Relaxed structures from a DFT study of interstitial H in amorphous In-Zn oxide (In:Zn = 1:3)

They can include metastable forms and reference structures, such as a clean host or a free molecule. Learned potentials proposed many of the starting structures, and made any amorphous part.

A periodic cell (HIn18O81Zn54, charge -1), relaxed in r2SCAN:
154
Lattice="12.4215 0 0 0 12.4215 0 0 0 12.4215" pbc="T T T"
In 9.331 1.062 0.057
Zn 7.333 4.162 0.126
O 3.214 7.318 0.18
Zn 1.273 7.679 0.219
Zn 4.777 11.153 0.242
O 10.387 6.533 0.362
O 0.899 9.773 0.453
O 10.33 11.724 0.547
O 1.768 4.479 0.623
In 3.785 5.193 0.577
O 5.949 0.354 0.652
Zn 1.068 2.522 0.668
Zn 10.545 4.522 0.671
O 0.233 0.689 0.798
O 5.433 9.269 0.803
In 4.533 1.841 0.996
In 1.938 12.07 1.422
O 7.677 7.015 1.498
O 8.757 4.274 1.607
O 8.157 10.681 1.572
O 2.617 1.687 1.688
O 11.798 3.369 1.673
O 5.099 3.68 1.74
O 0.514 6.929 1.845
Zn 11.068 7.473 1.861
O 8.717 1.201 2.046
Zn 6.199 5.826 1.977
In 4.031 8.322 2.036
In 7.156 8.957 2.075
O 3.786 11.272 2.063
Zn 7.232 12.336 2.126
Zn 11.644 1.35 2.31
Zn 10.036 10.96 2.306
O 4.359 6.268 2.442
Zn 0.57 9.443 2.428
In 0.688 4.944 2.452
O 11.05 9.303 2.587
Zn 8.787 5.912 2.772
Zn 8.501 2.905 2.951
O 2.307 8.679 3.112
O 1.15 11.21 3.227
Zn 5.09 3.051 3.523
O 2.404 4.263 3.495
O 10.39 6.568 3.485
O 10.795 12.346 3.472
Zn 2.223 2.289 3.575
O 5.611 8.661 3.599
Zn 4.457 12.285 3.587
O 8.28 8.816 3.812
O 0.42 1.707 3.914
O 7.131 5.748 3.857
O 6.424 12.011 3.868
O 6.92 2.529 4.048
O 3.941 1.61 4.193
Zn 3.859 5.554 4.152
Zn 2.638 10.339 4.151
Zn 9.432 0.708 4.458
O 12.38 4.697 4.502
In 10.169 8.553 4.507
Zn 0.109 12.252 4.496
O 9.671 2.705 4.62
Zn 1.631 7.788 4.744
Zn 11.638 2.929 4.813
Zn 5.959 10.256 4.752
Zn 6.824 4.269 5.015
In 7.139 7.564 5.045
O 4.852 4.222 5.127
O 12.174 8.044 5.133
O 4.17 11.02 5.098
Zn 11.338 6.175 5.197
Zn 6.654 0.974 5.259
Zn 1.713 4.561 5.384
O 2.656 6.368 5.556
O 2.016 9.395 5.894
O 10.355 10.112 5.878
Zn 4.026 2.626 5.997
O 9.147 7.099 5.965
O 8.427 0.435 6.068
O 7.076 9.596 6.232
O 0.285 11.832 6.332
O 2.236 3.071 6.395
O 5.67 6.918 6.514
In 12.396 9.724 6.52
O 5.482 1.567 6.767
O 11.306 2.449 6.766
In 9.227 2.777 6.766
O 7.428 3.878 6.788
Zn 3.432 10.411 6.77
Zn 3.713 7.402 6.933
In 8.751 10.846 6.929
O 11.739 5.861 7.092
Zn 11.602 0.615 7.392
Zn 6.455 5.453 7.544
Zn 1.054 6.014 7.834
O 4.462 9.075 7.814
Zn 11.679 4.011 7.911
In 9.646 6.46 7.872
In 6.446 8.469 8.023
Zn 1.759 2.6 8.185
Zn 4.512 0.678 8.275
In 6.623 2.498 8.319
O 9.815 4.37 8.315
H 1.347 10.279 8.276
O 3.386 11.629 8.308
O 10.255 11.834 8.278
O 2.446 7.076 8.446
O 11.897 8.943 8.382
Zn 1.412 11.851 8.381
O 7.568 6.749 8.531
O 0.601 1.118 8.68
O 8.625 2.075 8.709
O 0.913 4.3 8.833
O 7.883 9.965 8.792
O 3.457 2.151 9.047
O 5.869 4.31 9.097
Zn 0.993 8.343 9.328
O 6.154 0.698 9.386
Zn 3.991 10.119 9.45
Zn 11.337 10.524 9.379
Zn 9.344 0.477 9.593
O 10.081 7.228 9.693
Zn 6.88 11.313 9.85
Zn 4.282 3.665 10.034
Zn 9.09 8.809 9.963
O 5.422 7.475 10.069
In 9.466 3.587 10.27
Zn 6.602 5.878 10.324
O 2.537 9.115 10.309
In 3.378 7.13 10.432
O 0.258 11.533 10.53
Zn 12.396 1.098 10.642
O 5.369 10.508 10.745
Zn 2.997 1.312 10.807
O 10.502 1.649 10.79
O 3.212 5.056 10.801
In 1.067 4.55 10.945
O 0.752 6.862 10.867
O 10.386 9.9 10.946
Zn 11.22 6.517 10.99
O 1.366 2.398 11.149
O 8.289 5.22 11.097
O 8.208 12.16 11.064
O 11.272 4.472 11.19
Zn 6.477 1.245 11.278
Zn 1.849 10.621 11.259
O 4.692 2.285 11.423
Zn 6.016 8.735 11.433
O 7.949 8.697 11.603
O 7.957 2.529 11.665
O 3.014 12.065 11.869
Zn 8.851 10.504 12.097
Zn 8.567 6.902 12.157
Zn 11.738 10.767 12.153
O 5.829 5.417 12.332

A periodic cell (HIn18O81Zn54, charge -1), relaxed in HSE06:
154
Lattice="12.4215 0 0 0 12.4215 0 0 0 12.4215" pbc="T T T"
In 9.33 1.048 0.021
Zn 7.361 4.161 0.128
O 3.214 7.3 0.183
Zn 1.27 7.653 0.223
Zn 4.767 11.156 0.248
O 10.392 6.544 0.369
O 0.868 9.734 0.435
O 10.322 11.721 0.54
O 1.779 4.478 0.62
In 3.791 5.185 0.576
O 5.936 0.365 0.651
Zn 1.053 2.521 0.665
Zn 10.546 4.534 0.679
O 0.232 0.687 0.824
O 5.42 9.269 0.816
In 4.521 1.838 0.981
In 1.944 12.1 1.425
O 7.673 7.033 1.506
O 8.76 4.278 1.625
O 8.15 10.671 1.573
O 2.618 1.698 1.679
O 11.806 3.382 1.68
O 5.064 3.658 1.735
O 0.516 6.899 1.851
Zn 11.083 7.466 1.884
O 8.721 1.211 1.987
Zn 6.2 5.84 1.981
In 4.033 8.302 2.031
In 7.15 8.961 2.085
O 3.775 11.306 2.063
Zn 7.241 12.342 2.113
Zn 11.642 1.347 2.325
Zn 10.037 10.965 2.301
O 4.359 6.262 2.431
Zn 0.572 9.469 2.409
In 0.696 4.931 2.45
O 11.052 9.307 2.599
Zn 8.782 5.923 2.777
Zn 8.52 2.874 2.95
O 2.314 8.68 3.093
O 1.158 11.222 3.213
Zn 5.099 3.039 3.519
O 2.397 4.265 3.494
O 10.379 6.582 3.501
O 10.78 12.35 3.486
Zn 2.225 2.293 3.567
O 5.616 8.652 3.588
Zn 4.468 12.284 3.599
O 8.279 8.805 3.814
O 0.419 1.709 3.924
O 7.133 5.757 3.865
O 6.429 12.013 3.858
O 6.93 2.528 4.046
Zn 3.857 5.554 4.144
Zn 2.646 10.338 4.128
O 3.937 1.61 4.19
Zn 9.466 0.686 4.544
O 12.379 4.699 4.501
In 10.165 8.553 4.508
Zn 0.118 12.25 4.487
O 9.671 2.685 4.649
Zn 1.632 7.809 4.743
Zn 5.971 10.25 4.737
Zn 11.646 2.934 4.831
Zn 6.819 4.265 5.008
In 7.151 7.56 5.046
O 4.855 4.221 5.106
O 12.169 8.052 5.137
O 4.179 11.001 5.085
Zn 11.357 6.186 5.201
Zn 6.664 0.971 5.259
Zn 1.716 4.574 5.375
O 2.663 6.383 5.543
O 1.995 9.424 5.873
O 10.343 10.093 5.888
Zn 4.027 2.638 5.983
O 9.147 7.099 5.979
O 8.4 0.375 6.084
O 7.079 9.575 6.223
O 0.263 11.827 6.329
O 2.245 3.102 6.407
O 5.691 6.906 6.514
In 12.387 9.725 6.516
O 5.487 1.586 6.767
O 11.296 2.46 6.785
In 9.241 2.842 6.782
O 7.436 3.893 6.783
Zn 3.445 10.386 6.754
Zn 3.73 7.366 6.943
In 8.745 10.822 6.932
O 11.746 5.862 7.103
Zn 11.594 0.614 7.401
Zn 6.481 5.461 7.57
O 4.473 9.056 7.81
Zn 11.678 4.023 7.925
Zn 1.047 6.008 7.886
In 9.651 6.474 7.875
In 6.452 8.469 8.001
Zn 1.764 2.607 8.189
Zn 4.524 0.687 8.278
In 6.63 2.502 8.302
O 9.813 4.392 8.331
H 1.362 10.275 8.285
O 3.416 11.623 8.278
O 10.241 11.834 8.275
Zn 1.445 11.861 8.326
O 11.918 8.96 8.377
O 7.573 6.777 8.542
O 2.453 7.071 8.458
O 0.61 1.109 8.665
O 8.624 2.102 8.686
O 7.865 9.966 8.775
O 0.906 4.293 8.86
O 3.452 2.142 9.052
O 5.876 4.295 9.096
Zn 1.016 8.367 9.322
O 6.17 0.714 9.375
Zn 3.986 10.109 9.438
Zn 11.331 10.531 9.375
Zn 9.327 0.496 9.572
O 10.101 7.241 9.675
Zn 6.869 11.313 9.848
Zn 4.283 3.658 10.032
Zn 9.072 8.797 9.964
O 5.403 7.458 10.094
In 9.462 3.597 10.275
Zn 6.586 5.872 10.345
O 2.548 9.111 10.322
In 3.371 7.122 10.444
O 0.245 11.529 10.538
Zn 12.39 1.091 10.616
O 5.361 10.508 10.741
Zn 2.981 1.315 10.814
O 10.493 1.655 10.773
O 3.216 5.052 10.806
O 0.754 6.837 10.866
O 10.361 9.905 10.928
In 1.071 4.55 10.961
Zn 11.213 6.508 10.989
O 8.293 5.23 11.098
O 8.201 12.164 11.051
O 1.347 2.398 11.15
O 11.263 4.466 11.195
Zn 6.475 1.254 11.273
Zn 1.828 10.612 11.272
O 4.682 2.275 11.42
Zn 6.003 8.741 11.437
O 7.969 2.534 11.641
O 7.937 8.694 11.598
O 2.995 12.059 11.876
Zn 8.841 10.504 12.092
Zn 11.716 10.749 12.137
Zn 8.572 6.911 12.177
O 5.837 5.398 12.357

A periodic cell (HIn18O81Zn54, charge -1), relaxed in r2SCAN:
154
Lattice="12.4215 0 0 0 12.4215 0 0 0 12.4215" pbc="T T T"
In 9.328 1.078 0.057
Zn 7.322 4.149 0.137
O 3.204 7.303 0.193
Zn 1.269 7.736 0.206
Zn 4.743 11.126 0.249
O 10.352 6.548 0.356
O 0.913 9.822 0.483
In 3.767 5.173 0.603
O 10.279 11.734 0.573
O 5.926 0.32 0.662
Zn 1.013 2.454 0.66
O 1.746 4.436 0.652
Zn 10.479 4.52 0.682
O 5.42 9.254 0.809
O 0.189 0.647 0.886
In 4.524 1.815 1.013
In 1.906 11.991 1.395
O 7.654 7.015 1.55
O 2.593 1.632 1.648
O 8.713 4.282 1.635
O 8.131 10.667 1.579
O 11.748 3.348 1.659
O 5.054 3.665 1.759
O 0.491 6.947 1.817
Zn 11.042 7.483 1.851
O 8.691 1.214 2.047
Zn 6.181 5.809 2.012
In 4.013 8.305 2.045
In 7.127 8.957 2.104
O 3.762 11.248 2.1
Zn 7.217 12.332 2.126
Zn 11.583 1.363 2.345
Zn 10.002 10.965 2.326
In 0.629 4.952 2.409
Zn 0.548 9.419 2.447
O 4.338 6.25 2.457
O 11.021 9.31 2.595
Zn 8.764 5.899 2.828
Zn 8.43 2.904 2.968
O 2.296 8.683 3.121
O 1.12 11.196 3.25
Zn 2.176 2.27 3.479
Zn 5.025 3.033 3.548
O 2.354 4.253 3.47
O 10.379 6.578 3.484
O 10.741 12.348 3.514
O 5.592 8.638 3.618
Zn 4.437 12.301 3.607
O 7.097 5.728 3.899
O 8.245 8.84 3.852
O 6.411 12.024 3.874
O 0.387 1.729 3.954
O 6.861 2.523 4.067
Zn 2.655 10.364 4.121
O 3.86 1.616 4.197
Zn 3.84 5.543 4.17
O 12.306 4.688 4.428
Zn 9.355 0.711 4.474
In 10.146 8.545 4.5
Zn 0.08 12.264 4.467
O 9.602 2.704 4.631
Zn 5.988 10.253 4.738
Zn 11.554 2.938 4.809
Zn 1.648 7.838 4.786
Zn 6.717 4.253 5.059
In 7.125 7.551 5.073
O 12.166 8.062 5.11
O 4.197 10.996 5.093
O 4.754 4.162 5.152
Zn 11.352 6.185 5.222
Zn 6.577 0.982 5.296
Zn 1.626 4.582 5.27
O 2.691 6.431 5.529
O 1.982 9.487 5.895
O 10.323 10.078 5.92
O 9.167 7.08 5.954
O 8.366 0.424 6.091
Zn 3.807 2.614 6.067
O 7.053 9.579 6.258
O 0.232 11.863 6.335
H 2.671 1.177 6.484
In 12.368 9.741 6.453
O 5.72 6.872 6.577
Zn 3.526 10.311 6.744
O 5.396 1.56 6.783
O 11.253 2.454 6.763
In 9.177 2.782 6.785
O 2.312 3.785 6.811
O 7.375 3.855 6.809
In 8.711 10.845 6.949
Zn 3.764 7.309 6.979
O 11.876 5.83 7.073
Zn 1.78 0.117 7.374
Zn 11.512 0.629 7.464
Zn 6.536 5.441 7.639
Zn 1.423 5.573 7.691
In 9.7 6.451 7.849
O 4.473 9.017 7.848
Zn 11.657 4.033 7.899
In 6.469 8.444 8.069
Zn 4.43 0.587 8.261
In 6.54 2.459 8.323
Zn 1.751 2.677 8.334
O 9.786 4.383 8.316
O 3.231 11.524 8.274
O 10.201 11.838 8.294
O 12.386 9.369 8.442
O 2.487 6.944 8.47
O 0.596 1.138 8.597
O 7.657 6.767 8.581
O 8.562 2.084 8.726
O 7.883 9.954 8.812
O 0.773 4.251 9.004
O 3.458 2.111 9.092
O 5.876 4.292 9.157
Zn 0.964 8.077 9.323
O 6.085 0.64 9.375
Zn 11.373 10.635 9.439
O 10.357 7.405 9.515
Zn 3.931 10.085 9.457
Zn 9.284 0.483 9.606
Zn 6.852 11.285 9.852
Zn 9.135 8.793 9.972
Zn 4.272 3.639 10.076
O 5.445 7.446 10.082
In 9.436 3.574 10.267
O 2.499 9.063 10.295
Zn 6.579 5.847 10.389
In 3.4 7.106 10.447
Zn 12.407 1.114 10.522
O 0.224 11.598 10.621
O 5.336 10.473 10.731
Zn 2.987 1.265 10.838
O 10.487 1.645 10.764
O 3.205 5.033 10.848
O 0.711 6.831 10.915
In 1.024 4.561 11.035
Zn 11.143 6.495 10.972
O 10.379 9.938 10.956
O 8.3 5.24 11.11
Zn 1.803 10.625 11.136
O 8.158 12.169 11.079
O 1.355 2.371 11.16
O 11.201 4.474 11.228
Zn 6.461 1.208 11.278
O 4.698 2.255 11.445
Zn 6.018 8.732 11.439
O 7.958 8.678 11.582
O 7.938 2.527 11.668
O 3.005 12.008 11.87
Zn 8.839 10.506 12.1
Zn 8.519 6.903 12.217
Zn 11.736 10.837 12.205
O 5.828 5.408 12.368

A periodic cell (HIn18O81Zn54, charge -1), relaxed in HSE06:
154
Lattice="12.4215 0 0 0 12.4215 0 0 0 12.4215" pbc="T T T"
In 9.317 1.061 0.021
Zn 7.353 4.143 0.143
O 3.207 7.288 0.196
Zn 1.27 7.707 0.212
Zn 4.734 11.131 0.26
O 10.358 6.559 0.357
O 0.887 9.789 0.466
O 1.75 4.443 0.649
In 3.768 5.162 0.607
O 10.273 11.731 0.559
O 5.912 0.332 0.662
Zn 0.998 2.457 0.664
Zn 10.483 4.532 0.686
O 5.408 9.256 0.819
O 0.186 0.646 0.905
In 4.508 1.81 1
In 1.908 12.023 1.402
O 7.646 7.029 1.546
O 2.59 1.644 1.646
O 8.126 10.66 1.58
O 11.755 3.364 1.666
O 8.718 4.283 1.652
O 5.008 3.639 1.763
O 0.493 6.921 1.823
Zn 11.057 7.479 1.865
O 8.693 1.222 1.989
Zn 6.184 5.821 2.015
In 4.02 8.285 2.041
In 7.126 8.959 2.106
O 3.748 11.286 2.106
Zn 7.223 12.339 2.115
Zn 10.005 10.974 2.316
Zn 11.579 1.363 2.355
In 0.633 4.943 2.412
O 4.34 6.244 2.447
Zn 0.552 9.446 2.429
O 11.025 9.318 2.599
Zn 8.76 5.912 2.824
Zn 8.45 2.872 2.969
O 2.307 8.686 3.1
O 1.127 11.206 3.239
Zn 2.174 2.278 3.479
O 2.339 4.259 3.476
O 10.37 6.594 3.488
O 10.727 12.353 3.525
Zn 5.029 3.017 3.553
O 5.602 8.632 3.601
Zn 4.443 12.306 3.627
O 8.252 8.817 3.845
O 7.103 5.735 3.904
O 6.411 12.027 3.865
O 0.381 1.735 3.96
O 6.87 2.525 4.066
Zn 2.665 10.362 4.098
O 3.847 1.618 4.205
Zn 3.837 5.543 4.162
O 12.294 4.699 4.429
In 10.151 8.549 4.492
Zn 0.087 12.266 4.458
Zn 9.394 0.692 4.563
O 9.603 2.684 4.662
Zn 6 10.247 4.724
Zn 11.562 2.949 4.827
Zn 1.65 7.862 4.779
O 4.756 4.168 5.138
Zn 6.714 4.252 5.054
In 7.144 7.545 5.071
O 12.164 8.07 5.112
O 4.207 10.975 5.083
Zn 11.351 6.198 5.235
Zn 6.593 0.98 5.295
Zn 1.618 4.623 5.268
O 2.697 6.449 5.512
O 1.969 9.509 5.881
O 10.319 10.056 5.929
O 9.193 7.065 5.959
O 8.34 0.355 6.104
Zn 3.81 2.633 6.065
O 7.067 9.552 6.241
O 0.221 11.856 6.329
H 2.665 1.191 6.524
In 12.363 9.738 6.452
O 5.739 6.863 6.567
Zn 3.533 10.293 6.732
O 5.407 1.583 6.782
O 11.247 2.474 6.782
In 9.197 2.863 6.804
O 2.297 3.805 6.806
O 7.385 3.877 6.806
Zn 3.78 7.284 6.979
In 8.713 10.82 6.951
O 11.897 5.833 7.085
Zn 1.767 0.086 7.393
Zn 11.51 0.631 7.46
Zn 6.554 5.453 7.663
Zn 1.443 5.553 7.725
O 4.487 9.002 7.838
Zn 11.664 4.056 7.919
In 9.704 6.471 7.857
In 6.476 8.447 8.04
Zn 4.428 0.605 8.248
In 6.553 2.463 8.308
Zn 1.752 2.665 8.32
O 9.791 4.411 8.334
O 3.254 11.517 8.254
O 10.197 11.838 8.289
O 12.389 9.361 8.43
O 2.507 6.933 8.48
O 0.589 1.13 8.595
O 7.662 6.799 8.571
O 8.567 2.111 8.702
O 7.864 9.96 8.791
O 0.783 4.234 9.026
O 3.448 2.105 9.098
O 5.879 4.277 9.154
Zn 0.987 8.082 9.316
O 6.093 0.66 9.361
Zn 3.932 10.07 9.444
Zn 11.378 10.632 9.428
O 10.344 7.403 9.522
Zn 9.275 0.501 9.582
Zn 6.837 11.292 9.845
Zn 9.114 8.791 9.97
Zn 4.27 3.629 10.075
O 5.431 7.427 10.108
In 9.434 3.585 10.273
O 2.509 9.056 10.299
Zn 6.547 5.825 10.423
Zn 12.398 1.107 10.517
In 3.398 7.097 10.459
O 0.224 11.588 10.621
O 5.33 10.474 10.725
Zn 2.969 1.265 10.844
O 10.475 1.651 10.754
O 3.212 5.029 10.857
O 0.718 6.815 10.91
O 10.36 9.945 10.933
In 1.031 4.555 11.044
Zn 11.151 6.492 10.972
O 8.294 5.244 11.11
O 8.153 12.172 11.059
O 1.338 2.367 11.17
O 11.195 4.47 11.229
Zn 1.794 10.605 11.167
Zn 6.452 1.218 11.271
O 4.683 2.244 11.444
Zn 6.01 8.74 11.44
O 7.945 2.528 11.643
O 7.948 8.68 11.58
O 2.989 12.003 11.882
Zn 8.831 10.508 12.093
Zn 8.526 6.91 12.223
Zn 11.717 10.815 12.183
O 5.831 5.375 12.394

A periodic cell (HIn18O81Zn54, charge -1), relaxed in r2SCAN:
154
Lattice="12.4215 0 0 0 12.4215 0 0 0 12.4215" pbc="T T T"
In 9.24 1.122 0.022
Zn 7.299 4.168 0.128
O 5.885 5.467 0.08
O 3.281 7.188 0.232
O 10.421 6.53 0.3
Zn 1.362 6.95 0.31
Zn 4.852 11.107 0.411
O 10.234 11.806 0.518
Zn 0.965 2.42 0.631
Zn 10.542 4.509 0.598
O 1.672 4.654 0.585
In 3.834 5.06 0.631
O 1.023 10.253 0.613
O 5.955 0.352 0.682
In 4.273 1.616 0.836
O 5.452 9.223 0.828
O 0.154 0.597 0.93
O 8.154 10.708 1.533
O 11.768 3.323 1.621
O 4.891 3.452 1.581
O 8.776 4.298 1.579
O 7.777 7.086 1.56
In 1.911 12.045 1.662
O 2.438 1.727 1.78
Zn 11.047 7.516 1.796
Zn 6.244 5.97 2.027
O 0.483 6.915 1.969
O 8.789 1.236 2.068
In 4.067 8.239 2.053
In 7.195 9.003 2.113
Zn 7.259 12.393 2.109
Zn 10.028 10.973 2.269
O 3.791 11.18 2.272
Zn 11.543 1.331 2.379
Zn 0.624 9.416 2.397
In 0.595 4.873 2.486
O 4.383 6.194 2.517
O 11.084 9.331 2.543
Zn 8.833 5.891 2.8
Zn 8.476 2.943 2.932
O 2.342 8.632 3.121
Zn 5.02 3.046 3.405
O 2.332 4.288 3.504
O 10.409 6.648 3.456
O 1.17 11.105 3.459
O 5.665 8.614 3.605
O 10.769 12.265 3.553
Zn 2.155 2.305 3.669
Zn 4.536 12.302 3.665
O 7.175 5.767 3.879
O 8.299 8.94 3.882
O 6.519 12.007 3.863
O 0.334 1.683 3.977
O 6.861 2.542 3.956
Zn 2.805 10.265 4.149
O 3.909 1.6 4.163
Zn 3.791 5.566 4.229
Zn 9.383 0.723 4.433
O 12.264 4.679 4.515
In 10.216 8.627 4.485
O 9.594 2.716 4.624
Zn 0.095 12.234 4.579
Zn 1.644 7.769 4.713
Zn 6.089 10.242 4.734
Zn 11.557 2.91 4.867
Zn 6.782 4.246 4.971
O 4.824 4.195 5.064
In 7.171 7.577 5.075
O 12.218 8.08 5.144
O 4.312 10.953 5.101
Zn 6.67 1.005 5.221
Zn 11.268 6.203 5.204
Zn 1.614 4.599 5.38
O 2.57 6.359 5.636
Zn 4.007 2.607 5.938
O 9.215 7.067 5.902
O 10.434 10.053 6.009
O 8.424 0.45 6.08
O 2.238 9.299 6.073
O 2.174 3.022 6.23
O 7.122 9.577 6.265
O 5.603 7.035 6.542
In 0.102 9.69 6.512
O 0.405 11.804 6.454
O 5.453 1.526 6.669
O 11.206 2.431 6.791
In 9.124 2.761 6.779
O 7.331 3.877 6.77
Zn 3.56 10.751 6.829
Zn 3.525 7.766 6.935
In 8.758 10.847 6.938
O 11.777 5.89 7.084
Zn 11.584 0.602 7.419
Zn 6.339 5.474 7.482
Zn 1.119 6.061 7.787
In 9.611 6.436 7.828
Zn 11.674 4.029 7.864
O 4.476 9.326 7.912
Zn 1.848 12.215 7.891
Zn 4.347 0.454 8.018
Zn 1.83 2.691 8.075
In 6.408 8.496 8.055
In 6.435 2.455 8.289
O 9.798 4.371 8.281
O 10.2 11.887 8.274
O 0.636 1.223 8.541
O 7.575 6.732 8.461
O 2.47 7.117 8.515
O 0.097 9.5 8.542
O 8.461 2.114 8.717
O 3.534 2.129 8.829
O 0.936 4.318 8.77
O 7.886 9.962 8.809
O 5.828 4.334 9.082
O 5.974 0.582 9.255
Zn 11.26 10.627 9.432
O 10.312 7.408 9.471
Zn 3.871 10.258 9.516
Zn 9.223 0.515 9.553
Zn 1.059 8.286 9.573
Zn 6.803 11.288 9.805
O 2.482 11.697 9.753
Zn 4.242 3.583 9.996
Zn 9.148 8.835 9.97
O 5.505 7.466 10.056
In 9.372 3.597 10.218
Zn 6.683 5.885 10.201
H 0.947 11.752 10.168
Zn 12.298 1.428 10.372
In 3.495 7.075 10.465
O 2.643 9.019 10.514
O 0.016 11.863 10.517
Zn 2.993 1.059 10.581
O 10.406 1.719 10.72
O 3.253 5.001 10.82
O 5.338 10.509 10.8
In 1.085 4.501 10.885
Zn 11.149 6.479 10.887
O 0.722 6.756 10.885
O 10.416 9.939 10.976
O 8.119 12.203 11.026
O 1.399 2.373 11.138
O 11.242 4.452 11.111
O 8.3 5.264 11.075
Zn 6.395 1.178 11.222
O 4.621 2.147 11.29
Zn 6.046 8.77 11.424
O 7.861 2.548 11.64
O 7.978 8.679 11.57
Zn 2.253 10.58 11.553
Zn 8.884 10.533 12.056
Zn 8.559 6.915 12.203
Zn 11.912 11.261 12.315
O 3.184 12.211 12.271

A periodic cell (HIn18O81Zn54, charge -1), relaxed in HSE06:
154
Lattice="12.4215 0 0 0 12.4215 0 0 0 12.4215" pbc="T T T"
Zn 7.328 4.168 0.126
O 5.893 5.441 0.114
O 3.292 7.172 0.233
O 10.42 6.538 0.31
Zn 1.377 6.912 0.313
Zn 4.854 11.114 0.421
O 10.225 11.802 0.511
Zn 0.955 2.415 0.635
Zn 10.546 4.518 0.605
O 1.687 4.662 0.583
In 3.846 5.056 0.632
O 1.018 10.271 0.607
O 5.946 0.363 0.688
In 4.259 1.61 0.822
O 5.441 9.224 0.84
O 0.147 0.596 0.939
O 8.148 10.7 1.537
O 11.783 3.339 1.629
O 4.844 3.433 1.582
O 8.784 4.302 1.596
O 7.77 7.1 1.565
In 1.909 12.05 1.648
O 2.434 1.715 1.771
Zn 11.064 7.507 1.815
O 8.797 1.242 2.013
Zn 6.248 5.97 2.039
O 0.486 6.887 1.97
In 4.072 8.22 2.048
In 7.192 9.005 2.117
Zn 7.268 12.399 2.104
Zn 10.025 10.975 2.264
O 3.779 11.211 2.272
Zn 11.539 1.325 2.388
Zn 0.623 9.445 2.392
In 0.607 4.865 2.489
O 4.384 6.195 2.515
O 11.086 9.334 2.552
Zn 8.832 5.906 2.798
Zn 8.498 2.914 2.928
O 2.35 8.635 3.1
Zn 5.025 3.032 3.401
O 1.177 11.119 3.443
O 2.326 4.284 3.505
O 10.4 6.665 3.472
O 5.673 8.612 3.592
O 10.757 12.266 3.562
Zn 2.155 2.303 3.654
Zn 4.544 12.307 3.674
O 6.871 2.538 3.946
O 7.184 5.774 3.886
O 8.302 8.928 3.88
O 6.52 12.014 3.859
O 0.329 1.684 3.982
Zn 2.82 10.272 4.108
O 3.903 1.602 4.165
Zn 3.795 5.568 4.229
Zn 9.416 0.702 4.51
O 12.262 4.685 4.512
In 10.213 8.629 4.486
O 9.597 2.695 4.644
Zn 0.105 12.232 4.572
Zn 1.646 7.796 4.711
Zn 6.095 10.239 4.723
Zn 11.566 2.918 4.878
O 4.835 4.196 5.045
Zn 6.786 4.238 4.956
In 7.184 7.577 5.071
O 12.214 8.095 5.146
O 4.314 10.938 5.087
Zn 6.68 1.008 5.224
Zn 11.282 6.217 5.21
Zn 1.617 4.613 5.37
O 2.576 6.373 5.617
Zn 4.005 2.624 5.925
O 9.218 7.07 5.917
O 10.421 10.038 6.016
O 8.405 0.405 6.099
O 2.221 9.3 6.073
O 2.182 3.058 6.251
O 7.127 9.569 6.256
O 0.387 11.79 6.448
O 5.631 7.033 6.525
In 0.089 9.686 6.519
O 5.461 1.553 6.671
O 11.198 2.44 6.803
In 9.138 2.808 6.789
O 7.346 3.887 6.757
Zn 3.563 10.734 6.81
Zn 3.497 7.77 6.941
In 8.755 10.826 6.943
O 11.783 5.891 7.093
Zn 11.58 0.597 7.419
Zn 6.349 5.476 7.478
Zn 1.111 6.048 7.834
In 9.609 6.447 7.832
Zn 11.669 4.042 7.874
O 4.48 9.313 7.91
Zn 1.841 12.212 7.899
Zn 4.361 0.477 8.014
In 6.406 8.494 8.028
Zn 1.826 2.695 8.082
In 6.455 2.459 8.276
O 9.793 4.389 8.292
O 10.191 11.882 8.27
O 0.63 1.222 8.535
O 7.57 6.745 8.459
O 2.469 7.111 8.53
O 0.082 9.475 8.537
O 8.471 2.135 8.698
O 3.519 2.123 8.844
O 0.924 4.311 8.796
O 7.867 9.958 8.792
O 5.831 4.317 9.066
O 5.994 0.602 9.248
Zn 11.261 10.625 9.428
Zn 9.217 0.53 9.534
O 10.29 7.393 9.48
Zn 3.87 10.24 9.521
Zn 1.075 8.294 9.583
Zn 6.795 11.29 9.803
O 2.47 11.678 9.761
Zn 4.247 3.578 9.996
Zn 9.129 8.83 9.97
O 5.495 7.453 10.071
In 9.374 3.605 10.222
Zn 6.692 5.886 10.18
H 0.943 11.755 10.17
Zn 12.295 1.428 10.364
In 3.498 7.064 10.473
O 2.652 9.004 10.532
O 0.015 11.863 10.511
Zn 2.988 1.05 10.576
O 10.399 1.727 10.71
O 3.256 4.999 10.822
O 5.337 10.508 10.798
In 1.09 4.498 10.899
Zn 11.149 6.476 10.895
O 0.72 6.741 10.888
O 10.399 9.939 10.957
O 8.118 12.205 11.012
O 1.382 2.379 11.145
O 11.235 4.446 11.118
O 8.298 5.266 11.072
Zn 6.393 1.19 11.222
O 4.615 2.14 11.291
Zn 6.038 8.771 11.429
Zn 2.244 10.582 11.547
O 7.874 2.55 11.62
O 7.968 8.676 11.57
Zn 8.882 10.529 12.053
Zn 8.56 6.919 12.214
Zn 11.909 11.28 12.311
O 3.184 12.21 12.27
In 9.235 1.108 12.409
